Relaxed structures: Fm-3m SrF2(111) on P42/mmc PtS(101)

7 cells of SrF2(111) on 4 of PtS(101), with [1-21] along [010]; the film is strained by −1.5% and −1.7% in the plane and +1.5% along its normal. The learned potential PET-MAD placed the film on the substrate, for up to three pairs of terminations. DFT then relaxed up to 6 Å on each side of the interface, with the rest of the substrate held and the rest of the film rigid, and the same atoms of each slab alone.

The interface (84 F, 64 Pt, 64 S and 42 Sr atoms), relaxed in r2SCAN+rVV10:
254
Lattice="-6.9529 0 0 -3.4764 -14.0792 0 0 0 56" pbc="T T F"
S -6.953 -10.632 6.534
S -3.477 -10.632 6.534
S -6.953 -3.592 6.534
S -3.477 -3.592 6.534
Pt -8.692 -11.939 7.325
Pt -5.215 -11.939 7.325
Pt -6.95 -8.526 7.342
Pt -3.474 -8.526 7.342
Pt -5.215 -4.899 7.325
Pt -1.739 -4.899 7.325
Pt -6.95 -1.486 7.342
Pt -3.474 -1.486 7.342
S -6.952 -13.318 7.99
S -3.476 -13.318 7.99
S -6.952 -6.278 7.99
S -3.476 -6.278 7.99
S -6.951 -8.957 9.545
S -3.475 -8.957 9.545
S -6.951 -1.918 9.545
S -3.475 -1.918 9.545
Pt -6.953 -13.809 10.264
Pt -3.476 -13.809 10.264
Pt -8.689 -10.298 10.259
Pt -5.213 -10.298 10.259
Pt -6.953 -6.769 10.264
Pt -3.476 -6.769 10.264
Pt -5.213 -3.258 10.259
Pt -1.736 -3.258 10.259
S -6.951 -11.628 11.021
S -3.475 -11.628 11.021
S -6.951 -4.588 11.021
S -3.475 -4.588 11.021
S -6.953 -7.253 12.526
S -3.476 -7.253 12.526
S -6.953 -0.214 12.526
S -3.476 -0.214 12.526
Pt -6.953 -12.104 13.282
Pt -3.476 -12.104 13.282
Pt -8.691 -8.584 13.282
Pt -5.215 -8.584 13.282
Pt -6.953 -5.064 13.282
Pt -3.476 -5.064 13.282
Pt -5.215 -1.545 13.282
Pt -1.738 -1.545 13.282
S -6.953 -9.915 14.038
S -3.476 -9.915 14.038
S -6.953 -2.875 14.038
S -3.476 -2.875 14.038
S -6.953 -12.576 15.549
S -3.476 -12.576 15.549
S -6.953 -5.537 15.549
S -3.476 -5.537 15.549
Pt -8.691 -13.907 16.305
Pt -5.215 -13.907 16.305
Pt -6.953 -10.387 16.305
Pt -3.476 -10.387 16.305
Pt -5.215 -6.867 16.305
Pt -1.738 -6.867 16.305
Pt -6.953 -3.348 16.305
Pt -3.476 -3.348 16.305
S -6.953 -8.198 17.061
S -3.476 -8.198 17.061
S -6.953 -1.158 17.061
S -3.476 -1.158 17.061
S -6.953 -10.859 18.572
S -3.476 -10.859 18.572
S -6.953 -3.82 18.572
S -3.476 -3.82 18.572
Pt -8.691 -12.19 19.328
Pt -5.215 -12.19 19.328
Pt -6.953 -8.67 19.328
Pt -3.476 -8.67 19.328
Pt -5.215 -5.151 19.328
Pt -1.738 -5.151 19.328
Pt -6.953 -1.631 19.328
Pt -3.476 -1.631 19.328
S -6.953 -13.521 20.084
S -3.476 -13.521 20.084
S -6.953 -6.481 20.084
S -3.476 -6.481 20.084
S -6.953 -9.143 21.595
S -3.476 -9.143 21.595
S -6.953 -2.103 21.595
S -3.476 -2.103 21.595
Pt -6.953 -13.993 22.351
Pt -3.476 -13.993 22.351
Pt -8.691 -10.473 22.351
Pt -5.215 -10.473 22.351
Pt -6.953 -6.953 22.351
Pt -3.476 -6.953 22.351
Pt -5.215 -3.434 22.351
Pt -1.738 -3.434 22.351
S -6.953 -11.804 23.107
S -3.476 -11.804 23.107
S -6.953 -4.764 23.107
S -3.476 -4.764 23.107
S -6.963 -7.422 24.622
S -3.483 -7.425 24.623
S -6.949 -0.389 24.63
S -3.476 -0.4 24.618
Pt -6.956 -12.286 25.361
Pt -3.48 -12.278 25.382
Pt -8.7 -8.753 25.413
Pt -5.222 -8.749 25.414
Pt -6.966 -5.224 25.377
Pt -3.481 -5.227 25.361
Pt -5.212 -1.713 25.431
Pt -1.734 -1.705 25.438
S -6.956 -10.098 26.131
S -3.489 -10.105 26.161
S -6.956 -3.05 26.208
S -3.468 -3.048 26.158
S -6.967 -12.802 27.609
S -3.478 -12.788 27.644
S -6.974 -5.75 27.609
S -3.515 -5.745 27.594
Pt -5.248 -7.125 28.226
Pt -7.029 -10.582 28.296
Pt -1.768 -7.094 28.255
Pt -3.568 -3.538 28.322
Pt -5.221 -0.075 28.31
Pt -1.746 -0.082 28.294
Pt -3.438 -10.554 28.35
Pt -6.91 -3.587 28.391
S -3.507 -8.405 29.038
S -6.99 -8.421 29.112
S -6.958 -1.402 29.147
S -3.487 -1.38 29.146
F -7.204 -11.225 30.228
F -3.813 -4.199 30.25
F -6.771 -4.399 30.406
F -3.279 -10.927 30.479
F -3.015 -6.594 31.343
Sr -5.322 -6.557 31.575
Sr -8.721 -12.523 31.661
Sr -8.97 -8.628 31.712
Sr -5.232 -2.747 31.683
Sr -5.431 -10.88 31.81
Sr -1.967 -4.552 31.812
Sr -1.421 -0.682 31.882
F -6.529 -13.093 32.177
F -5.911 -0.592 32.227
F -4.401 -8.762 32.393
F -7.549 -6.716 32.437
F -3.04 -2.314 32.393
F -3.985 -12.546 32.588
F -7.714 -10.46 32.637
F -7.434 -2.837 32.602
F -4.396 -4.724 32.706
F -8.729 -12.661 34.204
F -5.325 -10.689 34.239
F -8.882 -8.617 34.168
F -5.331 -6.718 34.174
F -1.848 -4.699 34.228
F -5.289 -2.617 34.266
F -1.763 -0.613 34.269
Sr -4.136 -0.632 35.016
Sr -4.119 -12.696 35.098
Sr -7.637 -10.681 35.11
Sr -4.186 -8.659 35.079
Sr -7.624 -6.667 35.058
Sr -4.167 -4.641 35.105
Sr -0.661 -2.652 35.086
F -6.47 -12.695 35.936
F -2.993 -10.683 35.936
F -6.47 -8.672 35.936
F -2.993 -6.661 35.936
F -6.47 -4.649 35.936
F -2.993 -2.638 35.936
F -6.47 -0.627 35.936
F -4.15 -12.694 37.593
F -7.627 -10.683 37.593
F -4.15 -8.671 37.593
F -7.627 -6.66 37.593
F -4.15 -4.649 37.593
F -0.674 -2.637 37.593
F -4.15 -0.626 37.593
Sr -6.468 -12.694 38.456
Sr -2.992 -10.683 38.456
Sr -6.468 -8.671 38.456
Sr -2.992 -6.66 38.456
Sr -6.468 -4.649 38.456
Sr -2.992 -2.638 38.456
Sr -6.468 -0.626 38.456
F -8.787 -12.695 39.319
F -5.311 -10.683 39.319
F -8.787 -8.672 39.319
F -5.311 -6.661 39.319
F -1.834 -4.649 39.319
F -5.311 -2.638 39.319
F -1.834 -0.627 39.319
F -6.468 -12.694 40.976
F -2.992 -10.683 40.976
F -6.468 -8.671 40.976
F -2.992 -6.66 40.976
F -6.468 -4.649 40.976
F -2.991 -2.637 40.976
F -6.468 -0.626 40.976
Sr -8.786 -12.694 41.84
Sr -5.31 -10.683 41.84
Sr -8.786 -8.671 41.84
Sr -5.31 -6.66 41.84
Sr -1.833 -4.649 41.84
Sr -5.31 -2.638 41.84
Sr -1.833 -0.626 41.84
F -4.152 -12.695 42.703
F -7.628 -10.683 42.703
F -4.152 -8.672 42.703
F -7.628 -6.661 42.703
F -4.152 -4.649 42.703
F -0.675 -2.638 42.703
F -4.152 -0.627 42.703
F -8.786 -12.694 44.36
F -5.309 -10.683 44.36
F -8.786 -8.671 44.36
F -5.309 -6.66 44.36
F -1.833 -4.649 44.36
F -5.309 -2.637 44.36
F -1.833 -0.626 44.36
Sr -4.155 -12.694 45.225
Sr -7.632 -10.682 45.225
Sr -4.155 -8.671 45.225
Sr -7.632 -6.66 45.225
Sr -4.155 -4.649 45.225
Sr -0.679 -2.637 45.225
Sr -4.155 -0.626 45.225
F -6.468 -12.693 46.094
F -2.991 -10.682 46.094
F -6.468 -8.671 46.094
F -2.991 -6.659 46.094
F -6.468 -4.648 46.094
F -2.991 -2.637 46.094
F -6.468 -0.625 46.094
F -4.149 -12.697 47.721
F -7.625 -10.686 47.721
F -4.149 -8.674 47.721
F -7.625 -6.663 47.721
F -4.149 -4.652 47.721
F -0.672 -2.64 47.721
F -4.149 -0.629 47.721
Sr -6.468 -12.698 48.594
Sr -2.991 -10.687 48.594
Sr -6.468 -8.675 48.594
Sr -2.991 -6.664 48.594
Sr -6.468 -4.653 48.594
Sr -2.991 -2.641 48.594
Sr -6.468 -0.63 48.594
F -8.784 -12.694 49.449
F -5.307 -10.683 49.449
F -8.784 -8.672 49.449
F -5.307 -6.66 49.449
F -1.831 -4.649 49.449
F -5.307 -2.638 49.449
F -1.831 -0.626 49.449

The strained slab of Fm-3m SrF2(111) alone (84 F and 42 Sr atoms), relaxed in r2SCAN+rVV10:
126
Lattice="-6.9529 0 0 -3.4764 -14.0792 0 0 0 32" pbc="T T F"
F -6.467 -12.696 6.698
F -2.99 -10.685 6.698
F -6.467 -8.674 6.698
F -2.99 -6.662 6.698
F -6.467 -4.651 6.698
F -2.99 -2.64 6.698
F -6.467 -0.628 6.698
Sr -8.785 -12.696 7.555
Sr -5.309 -10.684 7.555
Sr -8.785 -8.673 7.555
Sr -5.309 -6.662 7.555
Sr -1.833 -4.651 7.555
Sr -5.309 -2.639 7.555
Sr -1.833 -0.628 7.555
F -4.15 -12.696 8.427
F -7.626 -10.684 8.427
F -4.15 -8.673 8.427
F -7.626 -6.662 8.427
F -4.15 -4.65 8.427
F -0.673 -2.639 8.427
F -4.15 -0.628 8.427
F -8.784 -12.694 10.052
F -5.307 -10.683 10.052
F -8.784 -8.671 10.052
F -5.307 -6.66 10.052
F -1.831 -4.649 10.052
F -5.307 -2.637 10.052
F -1.831 -0.626 10.052
Sr -4.149 -12.693 10.923
Sr -7.626 -10.682 10.923
Sr -4.149 -8.671 10.923
Sr -7.626 -6.659 10.923
Sr -4.149 -4.648 10.923
Sr -0.673 -2.637 10.923
Sr -4.149 -0.625 10.923
F -6.468 -12.693 11.79
F -2.992 -10.682 11.79
F -6.468 -8.671 11.79
F -2.992 -6.659 11.79
F -6.468 -4.648 11.79
F -2.991 -2.637 11.79
F -6.468 -0.625 11.79
F -4.149 -12.692 13.447
F -7.625 -10.681 13.447
F -4.149 -8.67 13.447
F -7.625 -6.658 13.447
F -4.149 -4.647 13.447
F -0.672 -2.636 13.447
F -4.149 -0.625 13.447
Sr -6.467 -12.693 14.31
Sr -2.991 -10.681 14.31
Sr -6.467 -8.67 14.31
Sr -2.991 -6.659 14.31
Sr -6.467 -4.647 14.31
Sr -2.99 -2.636 14.31
Sr -6.467 -0.625 14.31
F -8.786 -12.693 15.173
F -5.309 -10.682 15.173
F -8.786 -8.671 15.173
F -5.309 -6.659 15.173
F -1.833 -4.648 15.173
F -5.309 -2.637 15.173
F -1.833 -0.625 15.173
F -6.466 -12.692 16.83
F -2.99 -10.681 16.83
F -6.466 -8.67 16.83
F -2.99 -6.658 16.83
F -6.466 -4.647 16.83
F -2.99 -2.636 16.83
F -6.466 -0.625 16.83
Sr -8.785 -12.693 17.693
Sr -5.308 -10.681 17.693
Sr -8.785 -8.67 17.693
Sr -5.308 -6.659 17.693
Sr -1.832 -4.647 17.693
Sr -5.308 -2.636 17.693
Sr -1.832 -0.625 17.693
F -4.15 -12.693 18.556
F -7.627 -10.682 18.556
F -4.15 -8.671 18.556
F -7.627 -6.659 18.556
F -4.15 -4.648 18.556
F -0.674 -2.637 18.556
F -4.15 -0.625 18.556
F -8.784 -12.692 20.213
F -5.308 -10.681 20.213
F -8.784 -8.67 20.213
F -5.308 -6.658 20.213
F -1.831 -4.647 20.213
F -5.308 -2.636 20.213
F -1.831 -0.625 20.213
Sr -4.154 -12.692 21.079
Sr -7.63 -10.681 21.079
Sr -4.154 -8.67 21.079
Sr -7.63 -6.658 21.079
Sr -4.154 -4.647 21.079
Sr -0.677 -2.636 21.079
Sr -4.154 -0.624 21.079
F -6.466 -12.692 21.948
F -2.99 -10.68 21.948
F -6.466 -8.669 21.948
F -2.99 -6.658 21.948
F -6.466 -4.646 21.948
F -2.99 -2.635 21.948
F -6.466 -0.624 21.948
F -4.147 -12.695 23.575
F -7.624 -10.684 23.575
F -4.147 -8.673 23.575
F -7.624 -6.662 23.575
F -4.147 -4.65 23.575
F -0.671 -2.639 23.575
F -4.147 -0.628 23.575
Sr -6.466 -12.696 24.447
Sr -2.99 -10.685 24.447
Sr -6.466 -8.674 24.447
Sr -2.99 -6.662 24.447
Sr -6.466 -4.651 24.447
Sr -2.99 -2.64 24.447
Sr -6.466 -0.629 24.447
F -8.782 -12.693 25.302
F -5.306 -10.681 25.302
F -8.782 -8.67 25.302
F -5.306 -6.659 25.302
F -1.829 -4.648 25.302
F -5.306 -2.636 25.302
F -1.829 -0.625 25.302
